Relaxed structures: Fm-3m CsH(110) on Immm RbO(011)

2 cells of CsH(110) on 3 of RbO(011), with [1-12] along [31-1]; the film is strained by +3.1% and −1.7% in the plane and −1.5% along its normal. The learned potential PET-MAD placed the film on the substrate, for up to three pairs of terminations. DFT then relaxed up to 6 Å on each side of the interface, with the rest of the substrate held and the rest of the film rigid, and the same atoms of each slab alone.

The interface (18 Cs, 18 H, 24 O and 24 Rb atoms), relaxed in r2SCAN+rVV10:
84
Lattice="-6.21 -4.6033 0 6.21 -4.6033 0 0 0 50.4" pbc="T T F"
Rb -0.013 -7.579 7.27
Rb -2.083 -2.975 7.27
Rb 2.057 -2.975 7.27
O -4.156 -4.752 7.826
O -0.016 -4.752 7.826
O 4.124 -4.752 7.826
O -4.157 -3.763 8.974
O -0.017 -3.763 8.974
O 4.123 -3.763 8.974
Rb -2.082 -5.559 9.515
Rb 2.059 -5.559 9.515
Rb -0.011 -0.956 9.515
Rb -4.14 -3.698 11.837
Rb 0 -3.698 11.837
Rb 4.14 -3.698 11.837
O -2.07 -5.503 12.374
O 2.07 -5.503 12.374
O 0 -0.9 12.374
O 0 -9.127 13.53
O -2.07 -4.524 13.53
O 2.07 -4.524 13.53
Rb 0 -6.329 14.066
Rb -2.07 -1.726 14.066
Rb 2.07 -1.725 14.066
Rb 0 -9.058 16.378
Rb -2.07 -4.454 16.378
Rb 2.07 -4.454 16.378
O 0 -6.26 16.915
O -2.07 -1.656 16.915
O 2.07 -1.656 16.915
O -4.14 -5.28 18.071
O 0 -5.28 18.071
O 4.14 -5.28 18.071
Rb -2.071 -7.102 18.578
Rb 2.057 -7.073 18.611
Rb 0.014 -2.472 18.611
Rb -4.179 -5.155 20.894
Rb 0.025 -5.171 20.901
Rb 4.137 -5.345 21.014
O -2.079 -6.995 21.307
O 2.004 -7.043 21.589
O 0.058 -2.436 21.57
O -2.084 -5.972 22.413
O 0.111 -1.486 22.739
O 1.954 -6.098 22.761
Rb -0.238 -7.806 23.094
Rb 2.273 -3.211 23.058
Rb -2.058 -3.236 23.339
Cs 1.127 -5.466 25.539
H 4.203 -4.768 25.511
Cs 1.09 -0.841 25.514
H -1.994 -4.906 25.81
H 1.116 -7.602 27.631
H 1.108 -2.979 27.622
Cs -1.994 -7.324 27.74
Cs -1.987 -2.69 27.762
Cs -5.072 -5.15 29.891
Cs 1.116 -5.149 29.887
H 4.231 -5.066 29.984
H -1.975 -5.047 29.972
Cs -1.97 -7.416 32.102
H 1.135 -7.416 32.102
Cs -1.97 -2.813 32.102
H 1.135 -2.813 32.102
Cs -5.075 -5.115 34.301
H -1.97 -5.115 34.301
Cs 1.135 -5.115 34.301
H 4.24 -5.115 34.301
Cs -1.97 -7.416 36.501
H 1.135 -7.416 36.501
Cs -1.97 -2.813 36.501
H 1.135 -2.813 36.501
Cs -5.075 -5.115 38.7
H -1.97 -5.115 38.7
Cs 1.135 -5.115 38.7
H 4.24 -5.115 38.7
Cs -1.961 -7.407 40.9
Cs -1.961 -2.804 40.9
H 1.132 -7.424 41.047
H 1.132 -2.821 41.047
H -1.98 -5.098 42.884
H 4.23 -5.098 42.884
Cs -5.076 -5.116 43.101
Cs 1.134 -5.116 43.101

The strained slab of Fm-3m CsH(110) alone (18 Cs and 18 H atoms), relaxed in r2SCAN+rVV10:
36
Lattice="-6.21 -4.6033 0 6.21 -4.6033 0 0 0 30.72" pbc="T T F"
Cs -5.103 -5.134 6.638
Cs 1.108 -5.131 6.637
H -1.998 -5.11 6.793
H 4.211 -5.111 6.794
H 1.113 -7.432 8.643
H 1.113 -2.83 8.647
Cs -1.992 -7.414 8.814
Cs -1.991 -2.812 8.814
Cs -5.081 -5.131 10.969
H -1.976 -5.12 11.047
Cs 1.132 -5.13 10.967
H 4.234 -5.12 11.047
Cs -1.956 -7.427 13.173
H 1.149 -7.427 13.173
Cs -1.956 -2.823 13.173
H 1.149 -2.823 13.173
Cs -5.061 -5.125 15.372
H -1.956 -5.125 15.372
Cs 1.149 -5.125 15.372
H 4.254 -5.125 15.372
Cs -1.956 -7.427 17.571
H 1.149 -7.427 17.571
Cs -1.956 -2.823 17.571
H 1.149 -2.823 17.571
Cs -5.061 -5.125 19.77
H -1.956 -5.125 19.77
Cs 1.149 -5.125 19.77
H 4.254 -5.125 19.77
Cs -1.947 -7.418 21.971
Cs -1.947 -2.814 21.971
H 1.146 -7.435 22.118
H 1.146 -2.831 22.118
H -1.966 -5.108 23.955
H 4.244 -5.108 23.955
Cs -5.062 -5.126 24.172
Cs 1.148 -5.126 24.172
